Relaxed structures: Im-3m Mo(100) on P4/nmm Ta2Se(001)

5 cells of Mo(100) on 4 of Ta2Se(001), with [012] along [100]; the film is strained by −4.4% and −4.4% in the plane and +2.5% along its normal. The learned potential PET-MAD placed the film on the substrate, for up to three pairs of terminations. DFT then relaxed up to 6 Å on each side of the interface, with the rest of the substrate held and the rest of the film rigid, and the same atoms of each slab alone.

The interface (Mo40Se16Ta32), relaxed in r2SCAN+rVV10:
88
Lattice="6.7328 0 0 0 6.7328 0 0 0 44.8" pbc="T T F"
Se 3.364 1.685 7.204
Se 6.73 1.685 7.204
Se 3.364 5.052 7.204
Se 6.73 5.052 7.204
Ta 1.68 3.363 8.413
Ta 5.046 3.363 8.413
Ta 1.68 6.729 8.413
Ta 5.046 6.729 8.413
Ta 0.001 1.684 10.015
Ta 3.367 1.684 10.015
Ta 0.001 5.05 10.015
Ta 3.367 5.05 10.015
Ta 1.683 0 11.534
Ta 5.05 0 11.534
Ta 1.683 3.366 11.534
Ta 5.05 3.366 11.534
Ta 0 1.683 13.161
Ta 3.366 1.683 13.161
Ta 0 5.05 13.161
Ta 3.366 5.05 13.161
Se 1.683 0 14.374
Se 5.05 0 14.374
Se 1.683 3.366 14.374
Se 5.05 3.366 14.374
Se 0 1.683 17.151
Se 3.366 1.683 17.151
Se 0 5.05 17.151
Se 3.366 5.05 17.151
Ta 1.683 0 18.364
Ta 5.05 0 18.364
Ta 1.683 3.366 18.364
Ta 5.05 3.366 18.364
Ta 0 1.683 19.991
Ta 3.366 1.683 19.991
Ta 0 5.05 19.991
Ta 3.366 5.05 19.991
Ta 1.687 3.365 21.507
Ta 5.045 3.366 21.485
Ta 5.046 6.732 21.508
Ta 1.685 6.727 21.555
Ta 0.017 1.67 23.154
Ta 3.348 1.658 23.179
Ta 0.012 5.057 23.154
Ta 3.352 5.066 23.176
Se 5.047 3.346 24.208
Se 1.673 3.373 24.326
Se 5.077 6.729 24.325
Se 1.665 0.025 24.593
Mo 6.456 0.761 26.438
Mo 2.368 2.047 26.448
Mo 1.052 4.846 26.405
Mo 3.65 6.181 26.405
Mo 5.059 3.498 26.633
Mo 1.689 0.106 28.046
Mo 4.386 1.45 28.031
Mo 0.346 2.79 28.029
Mo 3.034 4.149 28.029
Mo 5.744 5.496 28.026
Mo 6.402 0.78 29.685
Mo 2.369 2.129 29.682
Mo 5.061 3.474 29.723
Mo 1.02 4.813 29.676
Mo 3.717 6.164 29.671
Mo 1.692 0.103 31.267
Mo 4.386 1.451 31.272
Mo 0.348 2.796 31.273
Mo 3.041 4.145 31.271
Mo 5.734 5.492 31.27
Mo 6.407 0.778 32.926
Mo 2.367 2.124 32.926
Mo 5.06 3.471 32.926
Mo 1.021 4.817 32.926
Mo 3.714 6.164 32.926
Mo 1.693 0.105 34.523
Mo 4.387 1.452 34.523
Mo 0.347 2.799 34.523
Mo 3.04 4.145 34.523
Mo 5.733 5.492 34.523
Mo 6.41 0.778 36.21
Mo 2.37 2.125 36.21
Mo 5.064 3.472 36.21
Mo 1.024 4.818 36.21
Mo 3.717 6.165 36.21
Mo 1.703 0.103 37.682
Mo 4.396 1.449 37.682
Mo 0.356 2.796 37.682
Mo 3.049 4.143 37.682
Mo 5.742 5.489 37.682

The strained slab of Im-3m Mo(100) alone (Mo40), relaxed in r2SCAN+rVV10:
40
Lattice="6.7328 0 0 0 6.7328 0 0 0 25.6" pbc="T T F"
Mo 6.666 0.804 7.176
Mo 2.332 2.373 7.176
Mo 5.097 3.201 7.176
Mo 0.762 4.771 7.176
Mo 3.713 6.153 7.232
Mo 1.727 0.088 8.703
Mo 4.381 1.407 8.702
Mo 0.347 2.787 8.742
Mo 3.046 4.167 8.703
Mo 5.7 5.486 8.702
Mo 6.416 0.765 10.37
Mo 2.369 2.123 10.37
Mo 5.058 3.451 10.37
Mo 1.011 4.809 10.37
Mo 3.714 6.153 10.408
Mo 1.697 0.094 11.969
Mo 4.387 1.437 11.969
Mo 0.347 2.787 11.979
Mo 3.041 4.137 11.969
Mo 5.73 5.48 11.969
Mo 6.407 0.767 13.628
Mo 2.367 2.114 13.628
Mo 5.06 3.46 13.628
Mo 1.02 4.807 13.628
Mo 3.714 6.153 13.628
Mo 1.693 0.095 15.225
Mo 4.386 1.442 15.225
Mo 0.347 2.788 15.225
Mo 3.04 4.135 15.225
Mo 5.733 5.481 15.225
Mo 6.41 0.768 16.912
Mo 2.37 2.114 16.912
Mo 5.063 3.461 16.912
Mo 1.024 4.808 16.912
Mo 3.717 6.154 16.912
Mo 1.702 0.092 18.384
Mo 4.396 1.439 18.384
Mo 0.356 2.785 18.384
Mo 3.049 4.132 18.384
Mo 5.742 5.479 18.384
